Relaxed crystal structures

ZrTe (I41md), relaxed in r2SCAN+rVV10:
{"group": "I4_1md", "cell": {"a": 3.82, "c": 13.183}, "sites": [["Zr", "4a", 0, 0, 0], ["Te", "4a", 0, 0, 0.4169]]}

ZrSe (I41md), relaxed in r2SCAN+rVV10:
{"group": "I4_1md", "cell": {"a": 3.583, "c": 12.434}, "sites": [["Zr", "4a", 0, 0, 0], ["Se", "4a", 0, 0, 0.4169]]}

ZrSe (I41md), relaxed in r2SCAN:
{"group": "I4_1md", "cell": {"a": 3.593, "c": 12.485}, "sites": [["Zr", "4a", 0, 0, 0], ["Se", "4a", 0, 0, 0.4168]]}

HfTe (I41md), relaxed in r2SCAN+rVV10:
{"group": "I4_1md", "cell": {"a": 3.779, "c": 13.005}, "sites": [["Hf", "4a", 0, 0, 0], ["Te", "4a", 0, 0, 0.4169]]}

ThTe (I41md), relaxed in r2SCAN+rVV10:
{"group": "I4_1md", "cell": {"a": 4.209, "c": 14.359}, "sites": [["Th", "4a", 0, 0, 0], ["Te", "4a", 0, 0, 0.4178]]}

ThSe (I41md), relaxed in r2SCAN+rVV10:
{"group": "I4_1md", "cell": {"a": 3.973, "c": 13.708}, "sites": [["Th", "4a", 0, 0, 0], ["Se", "4a", 0, 0, 0.4168]]}

NbSe (I41md), relaxed in r2SCAN+rVV10:
{"group": "I4_1md", "cell": {"a": 3.473, "c": 11.737}, "sites": [["Nb", "4a", 0, 0, 0], ["Se", "4a", 0, 0, 0.4206]]}

TaS (I41md), relaxed in r2SCAN+rVV10:
{"group": "I4_1md", "cell": {"a": 3.304, "c": 11.145}, "sites": [["Ta", "4a", 0, 0, 0], ["S", "4a", 0, 0, 0.4214]]}

LaIr (I41md), relaxed in r2SCAN:
{"group": "I4_1md", "cell": {"a": 3.715, "c": 14.677}, "sites": [["La", "4a", 0, 0, 0], ["Ir", "4a", 0, 0, 0.4058]]}

HfSe (I41md), relaxed in r2SCAN+rVV10:
{"group": "I4_1md", "cell": {"a": 3.54, "c": 12.228}, "sites": [["Hf", "4a", 0, 0, 0], ["Se", "4a", 0, 0, 0.417]]}

NbS (I41md), relaxed in r2SCAN+rVV10:
{"group": "I4_1md", "cell": {"a": 3.317, "c": 11.275}, "sites": [["Nb", "4a", 0, 0, 0], ["S", "4a", 0, 0, 0.4209]]}
